Relaxed structures: C2/m Nb6C5(11-1) on Fm-3m Cu(100)

2 cells of Nb6C5(11-1) on 11 of Cu(100), with [1-10] along [01-3]; the film is strained by +4.5% and +1.5% in the plane and −1.6% along its normal. The learned potential PET-MAD placed the film on the substrate, for up to three pairs of terminations. DFT then relaxed up to 6 Å on each side of the interface, with the rest of the substrate held and the rest of the film rigid, and the same atoms of each slab alone.

The interface (30 C, 77 Cu and 36 Nb atoms), relaxed in r2SCAN+rVV10:
143
Lattice="2.5239 5.0479 0 -10.0957 7.5718 0 0 0 38.4" pbc="T T F"
Cu -2.524 2.523 7.49
Cu 0 2.523 7.49
Cu -5.048 5.047 7.49
Cu -2.524 5.047 7.49
Cu 0 5.047 7.49
Cu 2.524 5.047 7.49
Cu -7.572 7.571 7.49
Cu -5.048 7.571 7.49
Cu -2.524 7.57 7.49
Cu -7.572 10.095 7.49
Cu -5.048 10.095 7.49
Cu -1.263 1.261 9.208
Cu -3.787 3.785 9.208
Cu -1.263 3.784 9.208
Cu 1.261 3.784 9.208
Cu -6.31 6.308 9.208
Cu -3.787 6.308 9.208
Cu -1.263 6.308 9.208
Cu -8.834 8.832 9.208
Cu -6.31 8.832 9.208
Cu -3.787 8.832 9.208
Cu -6.31 11.356 9.208
Cu 0.001 0.001 10.986
Cu -2.523 2.525 10.986
Cu 0.001 2.525 10.986
Cu -5.047 5.049 10.986
Cu -2.523 5.049 10.986
Cu 0.001 5.049 10.986
Cu -7.571 7.573 10.986
Cu -5.047 7.573 10.986
Cu -2.523 7.573 10.986
Cu -7.571 10.097 10.986
Cu -5.047 10.097 10.986
Cu -1.262 1.262 12.74
Cu -3.786 3.786 12.74
Cu -1.262 3.786 12.74
Cu 1.262 3.786 12.74
Cu -6.31 6.31 12.74
Cu -3.786 6.31 12.74
Cu -1.262 6.31 12.74
Cu -8.834 8.834 12.74
Cu -6.31 8.834 12.74
Cu -3.786 8.834 12.74
Cu -6.31 11.358 12.74
Cu -7.657 7.568 14.435
Cu -4.963 7.578 14.447
Cu -5.063 10.107 14.396
Cu -4.924 5.024 14.473
Cu -7.696 10.133 14.457
Cu -2.522 2.474 14.642
Cu -0.076 2.519 14.593
Cu -2.462 5.045 14.595
Cu -0.011 5.071 14.63
Cu 2.44 5.074 14.55
Cu -2.442 7.537 14.56
Cu -6.264 6.314 15.958
Cu -6.385 8.867 15.97
Cu -3.771 8.949 16.125
Cu -6.389 11.251 16.171
Cu -8.876 8.778 16.292
Cu 1.216 3.722 16.42
Cu -3.768 3.79 16.397
Cu -1.268 3.782 16.397
Cu -3.676 6.397 16.361
Cu -1.251 1.151 16.663
Cu -1.271 6.296 16.81
Cu -7.494 7.326 17.613
Cu -5.195 7.898 17.677
Cu -5.242 5.398 17.855
Cu -7.091 9.731 18.147
Cu -2.787 8.094 18.207
Cu -7.438 12.133 18.219
Cu 0.521 2.269 18.337
Cu -2.282 2.673 18.297
Cu -0.306 4.581 18.47
Cu -3.019 4.96 18.486
Cu -4.788 10.084 18.835
Nb -1.578 6.653 19.916
Nb -1.046 1.011 20.003
Nb -4.788 7.193 20.003
Nb -7.996 7.891 19.951
C -3.447 5.605 20.412
C -6.663 6.227 20.437
C -7.287 11.967 20.414
C -0.296 4.994 20.462
Nb -5.324 4.415 20.948
Nb 1.003 3.222 20.963
Nb -2.132 3.951 21.168
Nb -5.991 10.258 21.222
C -0.825 2.126 21.772
C -1.467 7.774 21.759
C -4.626 8.404 21.757
C -7.79 9.044 21.78
Nb -0.176 6.132 22.448
Nb -6.492 7.375 22.434
Nb -3.233 6.737 22.452
Nb -9.556 8.035 22.467
C -1.99 4.86 23.088
C -5.782 11.172 23.104
Nb -0.721 3.015 23.77
Nb -3.78 3.631 23.826
Nb -4.502 9.305 23.762
Nb -7.569 9.936 23.842
C 0.656 1.341 24.449
C -3.127 7.645 24.438
C -6.289 8.293 24.445
C -2.504 1.994 24.454
Nb -1.826 5.81 24.978
Nb -8.136 7.072 24.978
Nb 1.346 5.328 25.195
Nb -4.963 6.59 25.195
C -0.489 4.106 25.737
C -3.647 4.75 25.734
C -6.798 5.368 25.737
C -7.433 11.059 25.734
Nb 0.787 2.458 26.35
Nb -2.254 3.077 26.419
Nb -2.998 8.768 26.35
Nb -6.04 9.387 26.419
C -1.006 1.212 27.087
C -4.792 7.522 27.087
Nb -3.528 5.658 27.677
Nb -7.314 11.968 27.677
Nb -0.268 4.99 27.767
Nb -6.577 6.252 27.767
C 1.02 3.353 28.438
C -2.147 3.984 28.442
C -5.29 4.615 28.438
C -5.933 10.294 28.442
Nb -0.856 2.059 28.956
Nb -4.642 8.368 28.956
Nb -1.412 7.994 29.324
Nb -7.722 9.256 29.324
C -3.298 6.778 29.736
C -9.608 8.04 29.736
C -0.11 6.116 29.801
C -6.42 7.378 29.801
Nb -2.039 5.142 30.188
Nb -8.349 6.404 30.188
Nb 1.317 4.401 30.257
Nb -4.993 5.663 30.257
C -3.749 4.125 30.942
C -7.535 10.434 30.942

The strained slab of C2/m Nb6C5(11-1) alone (30 C and 36 Nb atoms), relaxed in r2SCAN+rVV10:
66
Lattice="2.5239 5.0479 0 -10.0957 7.5718 0 0 0 24" pbc="T T F"
Nb -1.679 6.647 6.532
Nb -7.989 7.909 6.532
Nb -1.027 0.947 6.599
Nb -4.813 7.257 6.599
C -0.347 5.007 6.933
C -3.491 5.613 6.893
C -6.657 6.269 6.933
C -7.277 11.923 6.893
Nb 0.985 3.253 7.632
Nb -5.325 4.515 7.632
Nb -2.164 3.988 7.742
Nb -5.95 10.298 7.742
C -0.867 2.12 8.289
C -1.484 7.774 8.305
C -4.653 8.43 8.289
C -7.794 9.036 8.305
Nb -0.191 6.128 8.984
Nb -3.278 6.737 9.005
Nb -6.501 7.39 8.984
Nb -9.588 7.999 9.005
C -2.009 4.86 9.636
C -5.795 11.17 9.636
Nb -0.739 2.998 10.304
Nb -4.525 9.307 10.304
Nb -3.813 3.626 10.358
Nb -7.599 9.936 10.358
C 0.635 1.331 10.988
C -2.53 1.981 10.995
C -3.151 7.641 10.988
C -6.316 8.291 10.995
Nb -1.852 5.802 11.519
Nb -8.162 7.064 11.519
Nb 1.32 5.32 11.735
Nb -4.989 6.582 11.735
C -0.515 4.097 12.278
C -3.673 4.741 12.274
C -6.825 5.359 12.278
C -7.459 11.051 12.274
Nb 0.761 2.45 12.89
Nb -3.024 8.76 12.89
Nb -2.28 3.069 12.96
Nb -6.066 9.378 12.96
C -1.032 1.204 13.627
C -4.818 7.514 13.627
Nb -3.554 5.65 14.218
Nb -7.34 11.96 14.218
Nb -0.294 4.982 14.308
Nb -6.604 6.244 14.308
C 0.994 3.344 14.978
C -2.173 3.975 14.983
C -5.316 4.606 14.978
C -5.959 10.285 14.983
Nb -0.882 2.05 15.497
Nb -4.668 8.36 15.497
Nb -1.438 7.985 15.864
Nb -7.748 9.247 15.864
C -0.136 6.107 16.342
C -3.324 6.77 16.276
C -6.446 7.369 16.342
C -9.634 8.032 16.276
Nb -2.065 5.133 16.728
Nb -8.375 6.395 16.728
Nb 1.29 4.393 16.798
Nb -5.019 5.655 16.798
C -3.775 4.116 17.483
C -7.561 10.426 17.483

The interface (30 C, 77 Cu and 36 Nb atoms), relaxed in r2SCAN+rVV10:
143
Lattice="2.5239 5.0479 0 -10.0957 7.5718 0 0 0 36" pbc="T T F"
Cu -2.524 2.523 6.536
Cu 0 2.523 6.536
Cu -5.048 5.047 6.536
Cu -2.524 5.047 6.536
Cu 0 5.047 6.536
Cu 2.524 5.047 6.536
Cu -7.572 7.571 6.536
Cu -5.048 7.571 6.536
Cu -2.524 7.57 6.536
Cu -7.572 10.095 6.536
Cu -5.048 10.095 6.536
Cu -1.263 1.261 8.254
Cu -3.787 3.785 8.254
Cu -1.263 3.784 8.254
Cu 1.261 3.784 8.254
Cu -6.31 6.308 8.254
Cu -3.787 6.308 8.254
Cu -1.263 6.308 8.254
Cu -8.834 8.832 8.254
Cu -6.31 8.832 8.254
Cu -3.787 8.832 8.254
Cu -6.31 11.356 8.254
Cu 0.001 0.001 10.032
Cu -2.523 2.525 10.032
Cu 0.001 2.525 10.032
Cu -5.047 5.049 10.032
Cu -2.523 5.049 10.032
Cu 0.001 5.049 10.032
Cu -7.571 7.573 10.032
Cu -5.047 7.573 10.032
Cu -2.523 7.573 10.032
Cu -7.571 10.097 10.032
Cu -5.047 10.097 10.032
Cu -1.262 1.262 11.786
Cu -3.786 3.786 11.786
Cu -1.262 3.786 11.786
Cu 1.262 3.786 11.786
Cu -6.31 6.31 11.786
Cu -3.786 6.31 11.786
Cu -1.262 6.31 11.786
Cu -8.834 8.834 11.786
Cu -6.31 8.834 11.786
Cu -3.786 8.834 11.786
Cu -6.31 11.358 11.786
Cu -5.001 5.015 13.548
Cu 2.497 5.063 13.519
Cu -7.576 7.548 13.517
Cu -7.617 10.091 13.515
Cu -5.038 10.069 13.493
Cu -2.528 2.536 13.625
Cu -0.045 2.547 13.58
Cu -2.51 5.067 13.586
Cu -0.013 5.098 13.563
Cu -5.011 7.54 13.554
Cu -2.496 7.548 13.633
Cu -6.3 6.226 15.222
Cu -8.883 8.798 15.239
Cu -6.326 8.835 15.196
Cu -6.334 11.282 15.216
Cu 1.26 3.843 15.285
Cu -3.805 8.864 15.307
Cu -1.278 1.244 15.427
Cu -3.734 3.833 15.393
Cu -1.22 3.897 15.374
Cu -3.779 6.261 15.43
Cu -1.241 6.288 15.525
Cu -7.582 7.417 16.799
Cu -5.194 7.617 16.925
Cu -7.56 10.003 16.942
Cu 0.077 2.627 17.004
Cu -2.577 7.635 17.002
Cu -2.335 2.678 17.101
Cu -7.492 12.49 17.082
Cu -5.285 5.194 17.235
Cu -5.193 10.012 17.294
Cu 0.038 5.188 17.57
Cu -2.865 5.119 17.85
C -4.739 3.823 18.474
C -8.72 10.112 18.484
Nb -1.105 7.176 19.234
Nb -7.394 8.453 19.161
Nb -0.381 1.436 19.288
Nb -4.143 7.755 19.263
C 0.27 5.442 19.686
C -2.863 6.101 19.739
C -9.157 7.407 19.745
C -5.999 6.76 19.753
Nb 1.601 3.637 20.201
Nb -4.699 4.902 20.219
Nb -1.498 4.463 20.508
Nb -5.277 10.805 20.488
C -7.155 9.543 21.038
C -0.203 2.594 21.056
C -3.376 3.212 21.085
C -3.991 8.918 21.052
Nb -2.081 1.575 21.719
Nb -5.869 7.916 21.706
Nb -2.623 7.237 21.783
Nb -8.907 8.514 21.778
C -1.358 5.358 22.393
C -7.66 6.634 22.386
Nb -0.096 3.489 23.078
Nb -3.146 4.115 23.138
Nb -3.883 9.803 23.074
Nb -6.927 10.44 23.128
C -1.87 2.485 23.744
C -5.66 8.804 23.746
C -2.496 8.159 23.75
C -8.796 9.422 23.755
Nb -1.187 6.318 24.278
Nb -7.497 7.58 24.278
Nb -0.539 0.788 24.494
Nb -4.325 7.098 24.494
C 0.139 4.597 25.025
C -3.018 5.248 25.022
C -6.171 5.859 25.025
C -6.803 11.558 25.022
Nb 1.43 2.95 25.663
Nb -1.644 3.565 25.727
Nb -4.88 4.212 25.663
Nb -5.429 9.875 25.727
C -0.375 1.706 26.381
C -4.161 8.016 26.381
Nb 0.353 5.489 27.028
Nb -2.896 6.149 26.996
Nb -5.956 6.751 27.028
Nb -9.206 7.411 26.996
C 1.646 3.849 27.741
C -1.52 4.474 27.733
C -4.664 5.111 27.741
C -5.306 10.784 27.733
Nb -0.209 2.58 28.258
Nb -3.995 8.89 28.258
Nb -3.35 3.31 28.375
Nb -7.136 9.62 28.375
C -2.036 1.599 29.07
C -2.669 7.29 29.075
C -5.822 7.909 29.07
C -8.979 8.552 29.075
Nb -1.347 5.648 29.434
Nb -7.657 6.91 29.434
Nb 1.836 5.001 29.504
Nb -4.474 6.263 29.504

The strained slab of C2/m Nb6C5(11-1) alone (30 C and 36 Nb atoms), relaxed in r2SCAN+rVV10:
66
Lattice="2.5239 5.0479 0 -10.0957 7.5718 0 0 0 24" pbc="T T F"
C -2.395 8.69 6.513
C -8.705 9.952 6.513
Nb -1.145 7.187 7.2
Nb -7.455 8.449 7.2
Nb -0.341 1.417 7.276
Nb -4.127 7.727 7.276
C 0.261 5.466 7.636
C -6.049 6.728 7.636
C -2.859 6.109 7.743
C -9.169 7.371 7.743
Nb 1.567 3.588 8.126
Nb -4.742 4.85 8.126
Nb -1.497 4.47 8.494
Nb -5.283 10.78 8.494
C -0.211 2.565 9.019
C -3.376 3.189 9.027
C -3.997 8.875 9.019
C -7.162 9.499 9.027
Nb 0.451 6.593 9.703
Nb -5.859 7.855 9.703
Nb -2.613 7.2 9.768
Nb -8.923 8.462 9.768
C -1.355 5.331 10.366
C -7.665 6.593 10.366
Nb -0.1 3.451 11.049
Nb -3.886 9.761 11.049
Nb -3.152 4.08 11.115
Nb -6.938 10.389 11.115
C -1.875 2.454 11.727
C -2.492 8.126 11.742
C -5.661 8.764 11.727
C -8.802 9.388 11.742
Nb -1.191 6.282 12.258
Nb -7.501 7.544 12.258
Nb -0.543 0.753 12.475
Nb -4.329 7.063 12.475
C 0.135 4.562 13.006
C -3.022 5.213 13.002
C -6.175 5.824 13.006
C -6.808 11.522 13.002
Nb 1.426 2.914 13.643
Nb -4.884 4.176 13.643
Nb -1.648 3.53 13.708
Nb -5.434 9.84 13.708
C -0.379 1.671 14.362
C -4.165 7.98 14.362
Nb 0.349 5.454 15.008
Nb -2.9 6.114 14.976
Nb -5.961 6.716 15.008
Nb -9.21 7.376 14.976
C 1.642 3.813 15.722
C -1.524 4.439 15.714
C -4.668 5.075 15.722
C -5.31 10.749 15.714
Nb -0.213 2.545 16.238
Nb -3.999 8.854 16.238
Nb -3.354 3.275 16.356
Nb -7.14 9.584 16.356
C -2.04 1.564 17.051
C -2.674 7.254 17.056
C -5.826 7.874 17.051
C -8.983 8.516 17.056
Nb -1.351 5.613 17.415
Nb -7.661 6.875 17.415
Nb 1.832 4.966 17.484
Nb -4.478 6.228 17.484
